Relaxed structures: Ba9In4N

In Ba9In4N, one In atom in 8 was replaced by Zn or Bi. All runs used one cell of 28 atoms, in which the atoms and the lattice relaxed.

Ba9In4N (P-1), relaxed in r2SCAN+D4:
{"group": "P-1", "cell": {"a": 5.944, "b": 10.334, "c": 10.335, "alpha": 85.3, "beta": 73.32, "gamma": 73.33}, "sites": [["Ba", "1a", 0, 0, 0], ["Ba", "2i", 0.1159, 0.5222, 0.2467], ["Ba", "2i", 0.3327, 0.0765, 0.2578], ["Ba", "2i", 0.3625, 0.7533, 0.5221], ["Ba", "2i", 0.4091, 0.2578, 0.9237], ["In", "2i", 0.1077, 0.1337, 0.6511], ["In", "2i", 0.2412, 0.6511, 0.8661], ["N", "1d", 0.5, 0, 0]]}

Zn substituting for In in Ba9In4N (P-1), 1 in 8, relaxed in r2SCAN:
28
Lattice="-7.0354 -6.8971 -2.9665 7.1253 -6.9856 -2.9691 -0.0022 -0.0032 11.8786" pbc="T T T"
Ba -1.189 -11.522 -2.964
In -3.662 -8.5 -2.973
Ba 2.146 -8.507 -2.959
Ba 7.079 -6.999 -2.952
In 1.534 -10.492 -0.02
Ba -1.575 -8.799 -0.018
N 7.103 -6.991 -0.025
Ba -4.723 -5.647 -0.017
Ba 1.679 -5.091 -0.044
In -1.452 -3.37 0.001
Ba 4.813 -8.305 0.097
Ba -1.213 -11.542 2.971
In -3.609 -8.517 2.981
Ba 1.99 -8.532 2.966
Ba -7.012 -6.889 2.977
Ba -1.972 -5.351 2.961
In 3.709 -5.436 2.962
Ba 1.279 -2.388 2.969
Ba 4.807 -8.329 5.85
N 7.106 -6.998 5.929
In -1.401 -3.425 5.941
In 1.493 -10.492 5.967
Ba -1.56 -8.71 5.962
Ba -4.726 -5.604 5.962
Ba 1.704 -5.102 5.989
Ba -1.989 -5.362 8.919
Zn 3.748 -5.262 8.914
Ba 1.281 -2.328 8.914

Zn substituting for In in Ba9In4N (P-1), 1 in 8, relaxed in PBEsol:
28
Lattice="-6.8515 -6.743 -2.9082 6.9351 -6.8262 -2.9091 -0.0008 -0.0057 11.6479" pbc="T T T"
Ba -1.169 -11.239 -2.916
In -3.601 -8.3 -2.909
Ba 2.047 -8.285 -2.899
Ba 6.864 -6.826 -2.904
Ba 1.636 -5.006 -0.058
In 1.508 -10.286 -0.022
Ba -1.522 -8.573 -0.015
N 6.913 -6.835 -0.002
Ba -4.558 -5.522 -0.019
In -1.422 -3.276 0.001
Ba 4.641 -8.116 0.094
Ba -1.194 -11.26 2.925
In -3.546 -8.318 2.92
Ba 1.893 -8.326 2.912
Ba -6.833 -6.735 2.906
Ba -1.857 -5.252 2.905
In 3.638 -5.3 2.905
Ba 1.248 -2.361 2.91
Ba 4.638 -8.14 5.744
Ba -1.518 -8.499 5.847
N 6.917 -6.843 5.842
Ba -4.564 -5.483 5.842
In -1.378 -3.32 5.827
In 1.473 -10.284 5.854
Ba 1.657 -5.022 5.889
Ba -1.887 -5.258 8.743
Zn 3.671 -5.153 8.742
Ba 1.252 -2.309 8.741

Zn substituting for In in Ba9In4N (P-1), 1 in 8, relaxed in r2SCAN+D4:
28
Lattice="-7.0061 -6.8678 -2.9582 7.0948 -6.9552 -2.9606 -0.002 -0.0027 11.8439" pbc="T T T"
Ba -1.184 -11.463 -2.955
In -3.65 -8.464 -2.966
Ba 2.141 -8.467 -2.952
Ba 7.046 -6.966 -2.939
In 1.528 -10.445 -0.022
Ba -1.566 -8.753 -0.019
N 7.072 -6.96 -0.033
Ba -4.695 -5.624 -0.013
Ba 1.673 -5.079 -0.05
In -1.445 -3.359 0.002
Ba 4.783 -8.268 0.098
Ba -1.21 -11.484 2.963
In -3.596 -8.478 2.973
Ba 1.977 -8.493 2.958
Ba -6.984 -6.86 2.973
In 3.693 -5.412 2.953
Ba -1.956 -5.331 2.952
Ba 1.274 -2.386 2.96
Ba 4.777 -8.291 5.833
Ba -1.552 -8.664 5.946
N 7.076 -6.968 5.902
Ba -4.698 -5.581 5.943
In -1.398 -3.412 5.924
In 1.489 -10.445 5.95
Ba 1.696 -5.087 5.976
Ba -1.985 -5.336 8.893
Zn 3.736 -5.243 8.888
Ba 1.275 -2.328 8.888

Zn substituting for In in Ba9In4N (P-1), 1 in 8, relaxed in HSE06 (doubtful: the result may have an error that comes from the set-up or the analysis):
28
Lattice="-7.0509 -6.8731 -3.0034 7.2029 -7.0247 -3.0052 -0.0015 0.0003 12.0164" pbc="T T T"
Ba -1.111 -11.539 -2.984
In -3.62 -8.635 -3.01
Ba 2.175 -8.528 -2.993
N 7.178 -7.035 -0.18
In 1.609 -10.487 -0.014
Ba -1.508 -8.772 -0.022
Ba -4.756 -5.629 0.02
Ba 1.664 -5.127 -0.007
In -1.479 -3.389 -0.004
Ba 4.914 -8.359 0.11
Ba -0.006 -0.034 0.117
Ba -1.139 -11.556 3.004
In -3.578 -8.612 3.012
Ba 2.035 -8.506 2.997
Ba -1.957 -5.384 2.99
In 3.744 -5.344 2.993
Ba 1.277 -2.382 3.022
Ba -7.033 -6.864 3.11
N 7.184 -7.036 5.833
Ba 4.897 -8.381 5.925
In 1.553 -10.495 6.035
Ba -1.497 -8.668 6.026
Ba -4.754 -5.563 6.027
Ba 1.695 -5.137 6.018
In -1.404 -3.451 6.018
Ba -2.014 -5.394 9.024
Zn 3.821 -5.072 9.025
Ba 1.268 -2.312 9.013

Zn substituting for In in Ba9In4N (P-1), 1 in 8, relaxed in HISS (doubtful: the result may have an error that comes from the set-up or the analysis):
28
Lattice="-7.0765 -6.8655 -3.0005 7.2273 -7.0158 -3.0014 -0.0007 0.0029 11.997" pbc="T T T"
Ba -1.101 -11.525 -2.985
In -3.624 -8.656 -3.006
Ba 2.198 -8.53 -2.992
N 7.202 -7.029 -0.169
In 1.611 -10.47 -0.018
Ba -1.509 -8.76 -0.023
Ba -4.784 -5.633 0.024
Ba 1.667 -5.122 -0.008
In -1.48 -3.394 -0.005
Ba 4.941 -8.348 0.107
Ba 0.001 -0.04 0.11
Ba -1.129 -11.536 2.999
In -3.587 -8.617 3.007
Ba 2.064 -8.496 2.99
Ba -1.983 -5.374 2.983
In 3.751 -5.309 2.981
Ba 1.266 -2.381 3.016
Ba -7.063 -6.858 3.093
N 7.206 -7.025 5.839
Ba 4.927 -8.365 5.916
In 1.545 -10.479 6.019
Ba -1.497 -8.642 6.014
Ba -4.785 -5.559 6.01
Ba 1.702 -5.122 6.006
In -1.407 -3.457 6.009
Ba -2.053 -5.381 9.012
Zn 3.843 -5.018 9.009
Ba 1.259 -2.308 8.998

Bi substituting for In in Ba9In4N (P-1), 1 in 8, relaxed in r2SCAN:
28
Lattice="-7.0383 -7.0484 -2.9688 7.061 -7.0693 -2.9729 -0.0035 -0.0008 11.8853" pbc="T T T"
Ba -1.257 -11.782 -2.95
Ba 1.941 -8.742 -2.98
In -3.634 -8.565 -2.93
In 1.5 -10.71 0.01
Ba -1.617 -8.958 0.009
Ba 4.721 -8.363 -0.035
N 7.037 -7.053 0
Ba -4.694 -5.77 0.027
Ba 1.692 -5.079 -0.013
In -1.448 -3.417 -0.022
Ba -1.232 -11.772 2.947
In -3.668 -8.491 2.949
N 0.02 -14.108 3.001
Ba 1.983 -8.69 2.98
Ba 7.038 -7.084 2.954
In 3.636 -5.543 2.978
Ba -1.887 -5.426 2.957
Ba 1.303 -2.329 2.972
In 1.531 -10.704 5.935
Ba -1.705 -9.162 5.943
Ba -4.674 -5.764 5.914
Ba 1.643 -5.101 5.948
Ba 4.702 -8.33 5.979
In -1.464 -3.398 5.958
Ba -7.023 -7.032 8.914
Bi 3.68 -5.628 8.898
Ba -2.038 -5.407 8.922
Ba 1.242 -2.32 8.913

Bi substituting for In in Ba9In4N (P-1), 1 in 8, relaxed in PBEsol:
28
Lattice="-6.8685 -6.8815 -2.9154 6.882 -6.8941 -2.9174 -0.0016 -0.0027 11.6719" pbc="T T T"
N 0.002 -13.762 -2.912
Ba -1.236 -11.464 -2.897
Ba 1.837 -8.497 -2.924
In -3.559 -8.388 -2.883
In 1.479 -10.474 0.01
Ba -1.569 -8.707 0.01
Ba 4.567 -8.156 -0.032
Ba -4.547 -5.621 0.019
Ba 1.619 -4.998 -0.001
In -1.444 -3.306 -0.018
N 0.016 -13.767 2.95
Ba -1.215 -11.448 2.898
Ba 1.889 -8.469 2.929
In -3.594 -8.319 2.902
In 3.572 -5.389 2.926
Ba -1.827 -5.303 2.906
Ba 1.277 -2.3 2.922
In 1.507 -10.479 5.832
Ba -1.65 -8.901 5.836
Ba -4.531 -5.628 5.813
Ba 1.58 -5.013 5.832
Ba -0.015 -0.017 5.827
Ba 4.553 -8.123 5.873
In -1.458 -3.295 5.85
Ba -6.848 -6.879 8.749
Bi 3.605 -5.463 8.743
Ba -1.937 -5.298 8.757
Ba 1.224 -2.312 8.75

Bi substituting for In in Ba9In4N (P-1), 1 in 8, relaxed in r2SCAN+D4:
28
Lattice="-7.009 -7.0201 -2.961 7.0243 -7.034 -2.9641 -0.0026 -0.0013 11.8533" pbc="T T T"
Ba 1.92 -8.698 -2.971
Ba -1.258 -11.72 -2.942
In -3.616 -8.529 -2.924
In 1.493 -10.66 0.01
Ba -1.61 -8.915 0.009
Ba 4.686 -8.323 -0.034
N 7.002 -7.018 -0.004
Ba -4.665 -5.746 0.025
Ba 1.676 -5.06 -0.009
In -1.45 -3.404 -0.021
Ba -1.235 -11.71 2.941
In -3.648 -8.461 2.942
N 0.013 -14.045 2.988
Ba 1.962 -8.649 2.972
Ba 7.003 -7.048 2.952
In 3.616 -5.516 2.971
Ba -1.88 -5.404 2.95
Ba 1.298 -2.326 2.966
In 1.521 -10.656 5.92
Ba -1.694 -9.111 5.927
Ba -4.647 -5.741 5.9
Ba 1.627 -5.087 5.929
In -1.464 -3.386 5.941
Ba 4.669 -8.29 5.963
Ba -6.993 -7.007 8.892
Bi 3.658 -5.597 8.875
Ba -2.024 -5.384 8.897
Ba 1.241 -2.321 8.888

Bi substituting for In in Ba9In4N (P-1), 1 in 8, relaxed in HSE06:
28
Lattice="-7.0318 -7.0505 -2.9989 7.0838 -7.0972 -3.0113 -0.0104 0.0083 12.0005" pbc="T T T"
Ba -1.25 -11.824 -3.012
Ba 1.909 -8.712 -3.025
In -3.62 -8.645 -2.927
Ba 4.75 -8.396 -0.098
In 1.551 -10.699 0.001
Ba -1.565 -8.946 0.009
Ba -4.707 -5.77 0.03
Ba 1.674 -5.131 -0.044
In -1.467 -3.454 -0.04
N 7.04 -7.081 0.127
Ba 7.028 -7.1 2.863
Ba -1.199 -11.806 2.964
Ba 2.012 -8.652 2.996
In -3.679 -8.53 2.961
Ba -1.838 -5.49 2.983
In 3.614 -5.442 2.988
Ba 1.309 -2.317 2.993
N 0.058 -14.121 3.169
Ba -4.686 -5.753 5.94
In 1.62 -10.69 5.975
Ba -1.658 -9.179 5.994
Ba 1.629 -5.123 6.025
In -1.522 -3.415 6.027
Ba 4.738 -8.354 6.052
Ba -7.006 -7.014 8.924
Bi 3.713 -5.638 8.97
Ba -2.024 -5.467 9.017
Ba 1.238 -2.296 8.991

Bi substituting for In in Ba9In4N (P-1), 1 in 8, relaxed in HISS:
28
Lattice="-7.0417 -7.0663 -2.9865 7.0925 -7.1118 -2.9991 -0.0106 0.0069 11.9547" pbc="T T T"
Ba -1.232 -11.853 -2.997
Ba 1.943 -8.748 -3.011
In -3.635 -8.65 -2.916
Ba 4.76 -8.397 -0.072
Ba 1.689 -5.123 -0.053
In 1.551 -10.732 0.008
Ba -1.574 -8.98 0.009
N 7.052 -7.094 0.046
Ba -4.717 -5.804 0.034
In -1.467 -3.453 -0.037
In -3.685 -8.534 2.948
Ba 7.044 -7.108 2.91
Ba -1.194 -11.842 2.967
Ba 2.011 -8.676 2.991
Ba -1.843 -5.494 2.971
In 3.627 -5.473 2.977
Ba 1.291 -2.316 2.988
N 0.05 -14.156 3.072
Ba -4.7 -5.782 5.93
In 1.607 -10.724 5.957
Ba -1.68 -9.219 5.973
Ba 4.746 -8.358 6.024
Ba 1.64 -5.125 6.007
In -1.5 -3.412 6.002
Ba -7.029 -7.037 8.943
Bi 3.714 -5.656 8.937
Ba -2.042 -5.468 8.981
Ba 1.225 -2.294 8.959
